Relaxed structures: P63/mmc LiNbO2(0001) on P31c Si3N4(10-10)

12 cells of LiNbO2(0001) on 2 of Si3N4(10-10), with [2-1-10] along [0001]; the film is strained by +2.9% and −3.1% in the plane and +0.2% along its normal. The learned potential PET-MAD placed the film on the substrate, for up to three pairs of terminations. DFT then relaxed up to 6 Å on each side of the interface, with the rest of the substrate held and the rest of the film rigid, and the same atoms of each slab alone.

The interface (48 Li, 96 N, 48 Nb, 96 O and 72 Si atoms), relaxed in r2SCAN+rVV10:
360
Lattice="5.6136 0 0 0 15.4883 0 0 0 53.76" pbc="T T F"
Si 5.57 0.753 6.847
Si 5.57 8.497 6.847
N 1.598 1.053 6.989
N 1.598 8.797 6.989
N 2.188 3.832 7.123
N 2.188 11.576 7.123
N 4.275 1.631 7.319
N 0.08 6.882 7.338
N 4.275 9.376 7.319
N 0.08 14.626 7.338
Si 2.639 2.337 7.471
Si 2.639 10.081 7.471
N 2.951 6.314 7.695
N 2.951 14.058 7.695
Si 1.681 7.311 7.949
Si 1.681 15.055 7.949
Si 2.659 4.718 8.438
Si 2.659 12.462 8.438
Si 4.455 6.425 8.458
Si 4.455 14.169 8.458
Si 4.406 1.581 9.137
N 4.346 4.861 9.134
Si 4.406 9.325 9.137
N 4.346 12.605 9.134
N 2.893 2.305 9.288
N 2.893 10.049 9.288
N 0.167 2.429 9.626
N 1.585 7.73 9.619
N 4.462 7.704 9.632
N 0.167 10.174 9.626
N 4.462 15.448 9.632
N 1.585 15.474 9.619
N 1.467 4.974 9.752
N 1.467 12.718 9.752
Si 1.6 1.611 10.15
Si 5.582 4.106 10.063
Si 1.6 9.356 10.15
Si 5.582 11.85 10.063
Si 1.617 6.413 10.702
Si 1.617 14.157 10.702
Si 4.442 7.4 11.305
Si 4.442 15.145 11.305
N 0.223 6.506 11.724
N 3.018 6.502 11.701
N 0.223 14.25 11.724
N 3.018 14.246 11.701
N 5.298 3.872 11.796
N 5.298 11.616 11.796
N 1.53 1.687 11.871
N 1.53 9.431 11.871
N 4.337 1.158 12.176
N 4.337 8.902 12.176
Si 5.612 2.301 12.447
Si 5.612 10.045 12.447
Si 5.612 5.221 12.831
Si 5.612 12.966 12.831
Si 2.806 1.349 12.996
Si 2.806 9.093 12.996
Si 2.806 6.173 13.38
Si 2.806 13.917 13.38
N 1.53 5.03 13.651
N 1.53 12.774 13.651
N 2.491 0 14.031
N 4.337 5.559 13.956
N 2.491 7.744 14.031
N 4.337 13.303 13.956
N 0.218 2.664 14.133
N 0.218 10.409 14.133
N 3.025 2.628 14.154
N 3.025 10.372 14.154
Si 1.64 3.558 14.567
Si 1.64 11.303 14.567
Si 4.447 2.557 15.145
Si 4.447 10.301 15.145
Si 2.806 0.222 15.717
Si 4.447 5.501 15.689
Si 2.806 7.966 15.717
Si 4.447 13.245 15.689
N 4.337 1.028 15.962
N 4.337 8.772 15.962
N 3.025 6.324 16.246
N 3.025 14.068 16.246
N 1.644 3.872 16.267
N 4.45 3.872 16.267
N 0.218 6.324 16.288
N 1.644 11.616 16.267
N 4.45 11.616 16.267
N 0.218 14.068 16.288
N 1.53 1.028 16.572
N 1.53 8.772 16.572
Si 5.612 0.222 16.816
Si 1.64 5.501 16.845
Si 5.612 7.966 16.816
Si 1.64 13.245 16.845
Si 1.64 2.557 17.388
Si 1.64 10.301 17.388
Si 4.447 3.558 17.966
Si 4.447 11.303 17.966
N 0.218 2.628 18.38
N 3.025 2.664 18.401
N 0.218 10.372 18.38
N 3.025 10.409 18.401
N 5.298 0 18.502
N 5.298 7.744 18.502
N 1.53 5.559 18.578
N 1.53 13.303 18.578
N 4.337 5.03 18.883
N 4.337 12.774 18.883
Si 5.612 6.173 19.153
Si 5.612 13.917 19.153
Si 5.612 1.349 19.537
Si 5.612 9.093 19.537
Si 2.806 5.221 19.703
Si 2.806 12.966 19.703
Si 2.806 2.301 20.087
Si 2.806 10.045 20.087
N 1.53 1.158 20.357
N 1.53 8.902 20.357
N 4.372 1.745 20.687
N 4.36 9.473 20.675
N 2.493 3.882 20.773
N 0.204 6.507 20.839
N 3.011 6.503 20.829
N 2.495 11.624 20.755
N 0.222 14.257 20.832
N 3.032 14.263 20.803
Si 1.642 15.156 21.244
Si 1.622 7.416 21.253
Si 4.413 6.428 21.827
Si 4.426 14.175 21.815
Si 4.473 1.643 22.423
Si 4.407 9.394 22.409
Si 2.771 4.104 22.482
Si 2.775 11.839 22.46
N 4.27 12.716 22.744
N 4.271 4.97 22.787
N 4.428 -0.002 22.901
N 1.603 7.722 22.929
N 4.359 7.746 22.898
N 2.958 10.182 22.925
N 1.689 15.451 22.922
N 3.034 2.461 22.963
N 0.178 2.323 23.328
N 0.074 10.097 23.304
N 1.541 4.891 23.443
N 1.549 12.606 23.386
Si 1.72 1.554 23.529
Si 1.604 9.339 23.511
Si 5.489 4.632 24.006
Si 5.484 12.396 23.98
Si 1.583 6.486 24.127
Si 1.667 14.175 24.094
Si 4.327 7.371 24.561
Si 4.46 15.057 24.573
N 0.132 14.02 24.821
N 0.018 6.311 24.876
Si 5.557 2.177 25.14
Si 5.419 10.025 25.159
N 2.923 14.505 25.218
N 1.59 1.535 25.305
N 2.814 6.846 25.263
N 1.431 9.309 25.256
N 5.147 3.777 25.445
N 5.01 11.599 25.389
N 4.35 1.045 25.477
N 4.258 8.813 25.518
Si 2.794 0.53 26.089
Si 2.643 8.446 26.111
Li 3.476 3.049 26.541
Li 4.476 5.332 26.557
Li 3.465 12.248 26.601
Li 0.327 12.873 26.619
Li 1.104 4.342 26.67
Li 0.285 7.344 26.797
O 1.964 8.14 27.622
O 3.041 0.44 27.712
O 0.362 0.411 27.943
O 1.819 3.047 27.897
O 0.382 5.571 27.886
O 3.223 10.707 27.914
O 1.777 13.24 27.872
O 4.586 13.255 27.898
O 4.59 2.979 27.997
O 3.237 5.496 27.955
O 4.663 8.077 27.987
O 0.4 10.683 27.962
Nb 1.739 1.274 29.192
Nb 4.588 1.252 29.184
Nb 1.838 6.394 29.202
Nb 0.426 9.019 29.202
Nb 3.259 9.016 29.202
Nb 1.8 11.568 29.201
Nb 4.617 11.571 29.213
Nb 3.17 14.128 29.154
Nb 0.373 14.168 29.173
Nb 0.388 3.837 29.254
Nb 3.203 3.838 29.277
Nb 4.626 6.414 29.265
O 0.36 0.386 30.521
O 3.166 0.374 30.477
O 1.838 8.134 30.504
O 0.417 10.703 30.547
O 3.215 10.705 30.538
O 1.783 13.306 30.511
O 4.586 13.307 30.51
O 4.597 2.949 30.57
O 1.781 2.963 30.564
O 0.426 5.563 30.563
O 3.212 5.57 30.581
O 4.644 8.144 30.555
Li 0.382 2.138 31.82
Li 3.193 2.13 31.811
Li 1.799 4.749 31.84
Li 4.611 4.741 31.847
Li 0.418 7.332 31.815
Li 3.209 7.331 31.818
Li 1.812 9.912 31.808
Li 4.619 9.903 31.815
Li 0.396 12.489 31.796
Li 3.199 12.487 31.795
Li 1.79 15.04 31.777
Li 4.587 15.039 31.777
O 1.8 1.342 33.085
O 4.607 1.342 33.085
O 0.396 3.923 33.085
O 3.203 3.923 33.085
O 1.8 6.505 33.085
O 4.607 6.505 33.085
O 0.396 9.086 33.085
O 3.203 9.086 33.085
O 1.8 11.667 33.085
O 4.607 11.667 33.085
O 0.396 14.249 33.085
O 3.203 14.249 33.085
Nb 0.397 0.469 34.411
Nb 3.203 0.469 34.411
Nb 1.8 3.05 34.411
Nb 4.607 3.05 34.411
Nb 0.397 5.631 34.411
Nb 3.203 5.631 34.411
Nb 1.8 8.213 34.411
Nb 4.607 8.213 34.411
Nb 0.397 10.794 34.411
Nb 3.203 10.794 34.411
Nb 1.8 13.376 34.411
Nb 4.607 13.376 34.411
O 1.8 1.339 35.736
O 4.607 1.339 35.736
O 0.397 3.92 35.736
O 3.204 3.92 35.736
O 1.8 6.501 35.736
O 4.607 6.501 35.736
O 0.397 9.083 35.736
O 3.204 9.083 35.736
O 1.8 11.664 35.736
O 4.607 11.664 35.736
O 0.397 14.246 35.736
O 3.204 14.246 35.736
Li 0.398 2.177 37.007
Li 3.205 2.177 37.007
Li 1.802 4.758 37.007
Li 4.608 4.758 37.007
Li 0.398 7.339 37.007
Li 3.205 7.339 37.007
Li 1.802 9.921 37.007
Li 4.608 9.921 37.007
Li 0.398 12.502 37.007
Li 3.205 12.502 37.007
Li 1.802 15.083 37.007
Li 4.608 15.083 37.007
O 0.401 0.432 38.282
O 3.207 0.432 38.282
O 1.804 3.013 38.282
O 4.611 3.013 38.282
O 0.401 5.595 38.282
O 3.207 5.595 38.282
O 1.804 8.176 38.282
O 4.611 8.176 38.282
O 0.401 10.758 38.282
O 3.207 10.758 38.282
O 1.804 13.339 38.282
O 4.611 13.339 38.282
Nb 1.804 1.305 39.606
Nb 4.61 1.305 39.606
Nb 0.4 3.887 39.606
Nb 3.207 3.887 39.606
Nb 1.804 6.468 39.606
Nb 4.61 6.468 39.606
Nb 0.4 9.049 39.606
Nb 3.207 9.049 39.606
Nb 1.804 11.631 39.606
Nb 4.61 11.631 39.606
Nb 0.4 14.212 39.606
Nb 3.207 14.212 39.606
O 0.4 0.435 40.93
O 3.207 0.435 40.93
O 1.803 3.016 40.93
O 4.61 3.016 40.93
O 0.4 5.598 40.93
O 3.207 5.598 40.93
O 1.803 8.179 40.93
O 4.61 8.179 40.93
O 0.4 10.76 40.93
O 3.207 10.76 40.93
O 1.803 13.342 40.93
O 4.61 13.342 40.93
Li 0.402 2.209 42.208
Li 3.208 2.209 42.208
Li 1.807 4.758 42.196
Li 4.614 4.758 42.196
Li 0.402 7.372 42.208
Li 3.208 7.372 42.208
Li 1.807 9.921 42.196
Li 4.614 9.921 42.196
Li 0.402 12.534 42.208
Li 3.208 12.534 42.208
Li 1.807 15.083 42.196
Li 4.614 15.083 42.196
O 1.801 1.386 43.437
O 4.608 1.386 43.437
O 1.801 6.549 43.437
O 4.608 6.549 43.437
O 1.801 11.712 43.437
O 4.608 11.712 43.437
O 0.398 3.922 43.476
O 3.205 3.922 43.476
O 0.398 9.084 43.476
O 3.205 9.084 43.476
O 0.398 14.247 43.476
O 3.205 14.247 43.476
Nb 0.399 0.501 44.742
Nb 3.206 0.501 44.742
Nb 0.399 5.664 44.742
Nb 3.206 5.664 44.742
Nb 0.399 10.827 44.742
Nb 3.206 10.827 44.742
Nb 1.802 3.056 44.822
Nb 4.609 3.056 44.822
Nb 1.802 8.219 44.822
Nb 4.609 8.219 44.822
Nb 1.802 13.382 44.822
Nb 4.609 13.382 44.822
O 1.802 1.328 46.062
O 4.608 1.328 46.062
O 0.4 3.979 46.138
O 3.206 3.979 46.138
O 1.802 6.49 46.062
O 4.608 6.49 46.062
O 0.4 9.142 46.138
O 3.206 9.142 46.138
O 1.802 11.653 46.062
O 4.608 11.653 46.062
O 0.4 14.305 46.138
O 3.206 14.305 46.138
Li 1.804 4.873 46.969
Li 4.611 4.873 46.969
Li 1.804 10.036 46.969
Li 4.611 10.036 46.969
Li 1.804 15.199 46.969
Li 4.611 15.199 46.969

The strained slab of P63/mmc LiNbO2(0001) alone (48 Li, 48 Nb and 96 O atoms), relaxed in r2SCAN+rVV10:
192
Lattice="5.6136 0 0 0 15.4883 0 0 0 33.6" pbc="T T F"
Li 0.382 2.066 6.789
Li 3.188 2.066 6.789
Li 0.382 7.229 6.789
Li 3.188 7.229 6.789
Li 0.382 12.392 6.789
Li 3.188 12.392 6.789
O 0.381 0.442 7.731
O 3.188 0.442 7.731
O 1.785 2.933 7.656
O 4.592 2.933 7.656
O 0.382 5.604 7.731
O 3.188 5.604 7.731
O 1.785 8.095 7.656
O 4.591 8.095 7.656
O 0.381 10.767 7.731
O 3.188 10.767 7.731
O 1.785 13.258 7.656
O 4.592 13.258 7.656
Nb 1.785 1.254 9.046
Nb 4.591 1.254 9.046
Nb 0.381 3.856 8.978
Nb 3.188 3.856 8.978
Nb 1.785 6.417 9.046
Nb 4.591 6.417 9.046
Nb 0.381 9.019 8.978
Nb 3.188 9.019 8.978
Nb 1.785 11.58 9.046
Nb 4.591 11.58 9.046
Nb 0.381 14.181 8.978
Nb 3.188 14.181 8.978
O 1.785 3 10.321
O 4.591 3 10.321
O 1.785 8.163 10.321
O 4.591 8.162 10.321
O 1.785 13.325 10.321
O 4.591 13.325 10.321
O 0.381 0.379 10.351
O 3.188 0.379 10.351
O 0.381 5.542 10.351
O 3.188 5.542 10.351
O 0.381 10.705 10.351
O 3.188 10.705 10.351
Li 0.38 2.174 11.619
Li 3.186 2.174 11.619
Li 1.783 4.725 11.608
Li 4.59 4.723 11.608
Li 0.379 7.337 11.619
Li 3.187 7.336 11.619
Li 1.783 9.885 11.608
Li 4.59 9.889 11.609
Li 0.38 12.501 11.619
Li 3.187 12.497 11.619
Li 1.784 15.048 11.607
Li 4.59 15.05 11.608
O 1.782 1.336 12.88
O 4.589 1.336 12.88
O 0.378 3.917 12.88
O 3.185 3.917 12.88
O 1.782 6.499 12.88
O 4.589 6.499 12.88
O 0.378 9.08 12.88
O 3.185 9.08 12.88
O 1.782 11.662 12.88
O 4.589 11.662 12.88
O 0.378 14.243 12.88
O 3.185 14.243 12.88
Nb 0.379 0.463 14.205
Nb 3.185 0.463 14.205
Nb 1.782 3.044 14.205
Nb 4.589 3.044 14.205
Nb 0.379 5.626 14.205
Nb 3.185 5.626 14.205
Nb 1.782 8.207 14.205
Nb 4.589 8.207 14.205
Nb 0.379 10.789 14.205
Nb 3.185 10.789 14.205
Nb 1.782 13.37 14.205
Nb 4.589 13.37 14.205
O 1.782 1.333 15.53
O 4.589 1.333 15.53
O 0.379 3.914 15.53
O 3.186 3.914 15.53
O 1.782 6.496 15.53
O 4.589 6.496 15.53
O 0.379 9.077 15.53
O 3.186 9.077 15.53
O 1.782 11.659 15.53
O 4.589 11.659 15.53
O 0.379 14.24 15.53
O 3.186 14.24 15.53
Li 0.38 2.171 16.801
Li 3.187 2.171 16.801
Li 1.784 4.752 16.801
Li 4.59 4.752 16.801
Li 0.38 7.334 16.801
Li 3.187 7.334 16.801
Li 1.784 9.915 16.801
Li 4.59 9.915 16.801
Li 0.38 12.496 16.801
Li 3.187 12.496 16.801
Li 1.784 15.078 16.801
Li 4.59 15.078 16.801
O 0.383 0.426 18.076
O 3.189 0.426 18.076
O 1.786 3.008 18.076
O 4.593 3.008 18.076
O 0.383 5.589 18.076
O 3.189 5.589 18.076
O 1.786 8.171 18.076
O 4.593 8.171 18.076
O 0.383 10.752 18.076
O 3.189 10.752 18.076
O 1.786 13.333 18.076
O 4.593 13.333 18.076
Nb 1.786 1.3 19.4
Nb 4.592 1.3 19.4
Nb 0.382 3.881 19.4
Nb 3.189 3.881 19.4
Nb 1.786 6.462 19.4
Nb 4.592 6.462 19.4
Nb 0.382 9.044 19.4
Nb 3.189 9.044 19.4
Nb 1.786 11.625 19.4
Nb 4.592 11.625 19.4
Nb 0.382 14.207 19.4
Nb 3.189 14.207 19.4
O 0.382 0.429 20.724
O 3.189 0.429 20.724
O 1.785 3.01 20.724
O 4.592 3.01 20.724
O 0.382 5.592 20.724
O 3.189 5.592 20.724
O 1.785 8.173 20.724
O 4.592 8.173 20.724
O 0.382 10.755 20.724
O 3.189 10.755 20.724
O 1.785 13.336 20.724
O 4.592 13.336 20.724
Li 0.384 2.203 22.002
Li 3.19 2.203 22.002
Li 1.789 4.752 21.99
Li 4.596 4.752 21.99
Li 0.384 7.366 22.002
Li 3.19 7.366 22.002
Li 1.789 9.915 21.99
Li 4.596 9.915 21.99
Li 0.384 12.529 22.002
Li 3.19 12.529 22.002
Li 1.789 15.078 21.99
Li 4.596 15.078 21.99
O 1.783 1.38 23.231
O 4.59 1.38 23.231
O 1.783 6.543 23.231
O 4.59 6.543 23.231
O 1.783 11.706 23.231
O 4.59 11.706 23.231
O 0.38 3.916 23.27
O 3.187 3.916 23.27
O 0.38 9.079 23.27
O 3.187 9.079 23.27
O 0.38 14.242 23.27
O 3.187 14.242 23.27
Nb 0.381 0.495 24.536
Nb 3.188 0.495 24.536
Nb 0.381 5.658 24.536
Nb 3.188 5.658 24.536
Nb 0.381 10.821 24.536
Nb 3.188 10.821 24.536
Nb 1.784 3.051 24.616
Nb 4.59 3.051 24.616
Nb 1.784 8.213 24.616
Nb 4.59 8.213 24.616
Nb 1.784 13.376 24.616
Nb 4.59 13.376 24.616
O 1.784 1.322 25.856
O 4.59 1.322 25.856
O 0.382 3.974 25.933
O 3.188 3.974 25.933
O 1.784 6.485 25.856
O 4.59 6.485 25.856
O 0.382 9.136 25.933
O 3.188 9.136 25.933
O 1.784 11.647 25.856
O 4.59 11.647 25.856
O 0.382 14.299 25.933
O 3.188 14.299 25.933
Li 1.786 4.868 26.763
Li 4.593 4.868 26.763
Li 1.786 10.03 26.763
Li 4.593 10.03 26.763
Li 1.786 15.193 26.763
Li 4.593 15.193 26.763

The interface (48 Li, 96 N, 48 Nb, 96 O and 72 Si atoms), relaxed in r2SCAN+rVV10:
360
Lattice="5.6136 0 0 0 15.4883 0 0 0 56" pbc="T T F"
N 0.843 6.242 6.79
N 0.843 13.987 6.79
N 1.518 1.291 6.974
N 1.518 9.035 6.974
N 2.784 3.973 7.371
N 2.784 11.717 7.371
Si 0.678 0.008 7.481
Si 0.678 7.752 7.481
Si 1.839 5.329 7.673
Si 1.839 13.073 7.673
Si 1.753 2.566 7.983
Si 1.753 10.31 7.983
Si 4.159 3.574 8.641
Si 4.159 11.318 8.641
N 0.137 2.799 8.878
N 0.137 10.543 8.878
N 5.445 0 9.024
N 5.445 7.744 9.024
N 3.015 2.407 9.18
N 3.015 10.151 9.18
N 1.544 5.553 9.347
N 1.544 13.297 9.347
N 4.273 5.07 9.546
N 4.273 12.814 9.546
Si 5.596 6.179 9.801
Si 5.596 13.924 9.801
Si 5.58 1.431 10.069
Si 5.58 9.175 10.069
Si 2.796 5.232 10.464
Si 2.796 12.976 10.464
Si 2.785 2.238 10.83
Si 2.785 9.982 10.83
N 1.443 1.181 11.043
N 1.443 8.926 11.043
N 4.348 1.651 11.33
N 4.348 9.395 11.33
N 2.494 3.848 11.434
N 2.494 11.592 11.434
N 0.181 6.541 11.489
N 0.181 14.285 11.489
N 2.994 6.516 11.583
N 2.994 14.26 11.583
Si 1.587 7.454 11.945
Si 1.587 15.198 11.945
Si 4.447 6.429 12.53
Si 4.447 14.173 12.53
Si 4.447 1.629 13.074
Si 2.806 4.094 13.102
Si 4.447 9.373 13.074
Si 2.806 11.838 13.102
N 4.337 4.9 13.347
N 4.337 12.644 13.347
N 3.025 2.452 13.631
N 3.025 10.196 13.631
N 1.644 0 13.652
N 4.45 0 13.652
N 0.218 2.452 13.673
N 1.644 7.744 13.652
N 4.45 7.744 13.652
N 0.218 10.196 13.673
N 1.53 4.9 13.957
N 1.53 12.644 13.957
Si 1.64 1.629 14.23
Si 5.612 4.094 14.201
Si 1.64 9.373 14.23
Si 5.612 11.838 14.201
Si 1.64 6.429 14.773
Si 1.64 14.173 14.773
Si 4.447 7.431 15.351
Si 4.447 15.175 15.351
N 0.218 6.5 15.765
N 3.025 6.536 15.786
N 0.218 14.244 15.765
N 3.025 14.281 15.786
N 5.298 3.872 15.887
N 5.298 11.616 15.887
N 1.53 1.687 15.963
N 1.53 9.431 15.963
N 4.337 1.158 16.268
N 4.337 8.902 16.268
Si 5.612 2.301 16.538
Si 5.612 10.045 16.538
Si 5.612 5.221 16.922
Si 5.612 12.966 16.922
Si 2.806 1.349 17.088
Si 2.806 9.093 17.088
Si 2.806 6.173 17.472
Si 2.806 13.917 17.472
N 1.53 5.03 17.742
N 1.53 12.774 17.742
N 4.337 5.559 18.047
N 4.337 13.303 18.047
N 2.491 0 18.123
N 2.491 7.744 18.123
N 3.025 2.628 18.245
N 0.218 2.664 18.224
N 0.218 10.409 18.224
N 3.025 10.372 18.245
Si 1.64 3.558 18.659
Si 1.64 11.303 18.659
Si 4.447 2.557 19.237
Si 4.447 10.301 19.237
Si 2.806 0.222 19.809
Si 4.447 5.501 19.78
Si 2.806 7.966 19.809
Si 4.447 13.245 19.78
N 4.337 1.028 20.053
N 4.337 8.772 20.053
N 3.025 6.324 20.337
N 3.025 14.068 20.337
N 1.644 3.872 20.358
N 4.45 3.872 20.358
N 0.218 6.324 20.379
N 1.644 11.616 20.358
N 4.45 11.616 20.358
N 0.218 14.068 20.379
N 1.53 1.028 20.663
N 1.53 8.772 20.663
Si 5.612 0.222 20.908
Si 1.64 5.501 20.936
Si 5.612 7.966 20.908
Si 1.64 13.245 20.936
Si 1.645 2.561 21.469
Si 1.588 10.298 21.479
Si 4.421 11.3 22.042
Si 4.471 3.583 22.058
N 0.223 2.615 22.47
N 3.036 2.668 22.478
N 0.155 10.357 22.467
N 2.977 10.464 22.457
N 5.288 7.716 22.601
N 5.3 15.476 22.6
N 1.597 5.553 22.674
N 1.55 13.304 22.677
N 4.425 5.016 22.998
N 4.338 12.778 22.957
Si 0.004 13.89 23.229
Si 0.091 6.187 23.323
Si 5.575 1.35 23.611
Si 5.514 9.074 23.666
Si 2.9 5.298 23.805
Si 2.834 12.971 23.807
Si 2.796 2.342 24.144
Si 2.742 10.051 24.103
N 1.474 8.948 24.337
N 1.51 1.19 24.445
N 4.31 1.69 24.752
N 4.202 9.429 24.781
N 2.579 3.897 24.854
N 3.213 6.545 24.907
N 2.543 11.629 24.856
N 0.27 14.211 24.916
N 3.112 14.314 24.92
N 0.423 6.536 24.995
Si 1.668 15.14 25.154
Si 1.868 7.568 25.375
Si 4.638 6.455 26.039
Si 4.531 14.153 26.036
Si 3.382 11.553 26.337
Si 4.167 1.371 26.449
Si 3.37 3.914 26.36
Si 3.627 8.834 26.485
N 4.459 4.98 26.878
N 4.345 12.741 26.902
N 4.767 15.486 27.05
N 4.727 7.761 27.095
N 3.202 2.468 27.177
N 3.2 10.25 27.316
Li 4.269 11.632 28.684
Li 4.702 4.771 28.799
Li 1.98 9.877 28.797
Li 5.229 7.746 28.936
Li 5.04 14.858 28.874
Li 2.536 2.447 29.025
O 1.144 8.624 30.144
O 5.358 0.804 30.243
O 2.563 0.889 30.207
O 1.175 3.411 30.194
O 3.958 3.45 30.168
O 2.573 6.006 30.235
O 5.35 6.027 30.153
O 3.973 8.592 30.214
O 2.574 11.161 30.181
O 5.354 11.188 30.191
O 1.12 13.789 30.231
O 3.996 13.771 30.214
Nb 2.556 4.316 31.449
Nb 5.378 4.296 31.45
Nb 1.164 6.877 31.425
Nb 5.363 9.483 31.447
Nb 1.159 12.058 31.428
Nb 2.556 14.632 31.432
Nb 1.148 1.71 31.464
Nb 3.971 1.722 31.461
Nb 3.953 6.882 31.454
Nb 2.566 9.454 31.46
Nb 3.957 12.049 31.465
Nb 5.369 14.62 31.514
O 2.562 0.861 32.779
O 5.362 0.87 32.804
O 1.161 3.443 32.774
O 3.964 3.449 32.772
O 2.554 6.028 32.776
O 5.371 6.024 32.762
O 1.149 8.598 32.761
O 3.97 8.604 32.779
O 2.549 11.183 32.77
O 5.374 11.19 32.77
O 1.172 13.757 32.785
O 3.944 13.764 32.792
Li 3.948 0.034 34.046
Li 2.557 2.618 34.037
Li 5.362 2.611 34.041
Li 1.15 5.199 34.035
Li 3.962 5.191 34.035
Li 2.551 7.772 34.037
Li 5.366 7.772 34.029
Li 1.152 10.365 34.034
Li 3.958 10.355 34.039
Li 2.552 12.942 34.037
Li 5.364 12.928 34.044
Li 1.162 0.04 34.05
O 1.149 1.809 35.328
O 3.955 1.809 35.328
O 2.552 4.39 35.328
O 5.359 4.39 35.328
O 1.149 6.971 35.328
O 3.955 6.971 35.328
O 2.552 9.553 35.328
O 5.359 9.553 35.328
O 1.149 12.134 35.328
O 3.955 12.134 35.328
O 2.552 14.716 35.328
O 5.359 14.716 35.328
Nb 2.552 0.936 36.653
Nb 5.359 0.936 36.653
Nb 1.149 3.517 36.653
Nb 3.955 3.517 36.653
Nb 2.552 6.099 36.653
Nb 5.359 6.099 36.653
Nb 1.149 8.68 36.653
Nb 3.955 8.68 36.653
Nb 2.552 11.261 36.653
Nb 5.359 11.261 36.653
Nb 1.149 13.843 36.653
Nb 3.955 13.843 36.653
O 1.149 1.806 37.979
O 3.956 1.806 37.979
O 2.552 4.387 37.979
O 5.359 4.387 37.979
O 1.149 6.968 37.979
O 3.956 6.968 37.979
O 2.552 9.55 37.979
O 5.359 9.55 37.979
O 1.149 12.131 37.979
O 3.956 12.131 37.979
O 2.552 14.713 37.979
O 5.359 14.713 37.979
Li 1.15 0.062 39.249
Li 3.957 0.062 39.249
Li 2.554 2.643 39.249
Li 5.361 2.643 39.249
Li 1.15 5.225 39.249
Li 3.957 5.225 39.249
Li 2.554 7.806 39.249
Li 5.361 7.806 39.249
Li 1.15 10.388 39.249
Li 3.957 10.388 39.249
Li 2.554 12.969 39.249
Li 5.361 12.969 39.249
O 2.556 0.899 40.524
O 5.363 0.899 40.524
O 1.153 3.48 40.524
O 3.96 3.48 40.524
O 2.556 6.062 40.524
O 5.363 6.062 40.524
O 1.153 8.643 40.524
O 3.96 8.643 40.524
O 2.556 11.225 40.524
O 5.363 11.225 40.524
O 1.153 13.806 40.524
O 3.96 13.806 40.524
Nb 1.152 1.772 41.848
Nb 3.959 1.772 41.848
Nb 2.556 4.354 41.848
Nb 5.363 4.354 41.848
Nb 1.152 6.935 41.848
Nb 3.959 6.935 41.848
Nb 2.556 9.516 41.848
Nb 5.363 9.516 41.848
Nb 1.152 12.098 41.848
Nb 3.959 12.098 41.848
Nb 2.556 14.679 41.848
Nb 5.363 14.679 41.848
O 2.556 0.902 43.172
O 5.362 0.902 43.172
O 1.152 3.483 43.172
O 3.959 3.483 43.172
O 2.556 6.065 43.172
O 5.362 6.065 43.172
O 1.152 8.646 43.172
O 3.959 8.646 43.172
O 2.556 11.227 43.172
O 5.362 11.227 43.172
O 1.152 13.809 43.172
O 3.959 13.809 43.172
Li 1.156 0.062 44.438
Li 3.963 0.062 44.438
Li 1.156 5.225 44.438
Li 3.963 5.225 44.438
Li 1.156 10.387 44.438
Li 3.963 10.387 44.438
Li 2.557 2.676 44.451
Li 5.364 2.676 44.451
Li 2.557 7.839 44.451
Li 5.364 7.839 44.451
Li 2.557 13.002 44.451
Li 5.364 13.002 44.451
O 1.15 1.853 45.68
O 3.957 1.853 45.68
O 2.554 4.389 45.718
O 5.361 4.389 45.718
O 1.15 7.016 45.68
O 3.957 7.016 45.68
O 2.554 9.551 45.718
O 5.361 9.551 45.718
O 1.15 12.179 45.68
O 3.957 12.179 45.68
O 2.554 14.714 45.718
O 5.361 14.714 45.718
Nb 2.554 0.968 46.985
Nb 5.361 0.968 46.985
Nb 2.554 6.131 46.985
Nb 5.361 6.131 46.985
Nb 2.554 11.294 46.985
Nb 5.361 11.294 46.985
Nb 1.151 3.523 47.064
Nb 3.957 3.523 47.064
Nb 1.151 8.686 47.064
Nb 3.957 8.686 47.064
Nb 1.151 13.849 47.064
Nb 3.957 13.849 47.064
O 1.15 1.795 48.304
O 3.957 1.795 48.304
O 1.15 6.957 48.304
O 3.957 6.957 48.304
O 1.15 12.12 48.304
O 3.957 12.12 48.304
O 2.555 4.446 48.381
O 5.362 4.446 48.381
O 2.555 9.609 48.381
O 5.362 9.609 48.381
O 2.555 14.772 48.381
O 5.362 14.772 48.381
Li 1.153 0.178 49.211
Li 3.959 0.178 49.211
Li 1.153 5.34 49.211
Li 3.959 5.34 49.211
Li 1.153 10.503 49.211
Li 3.959 10.503 49.211
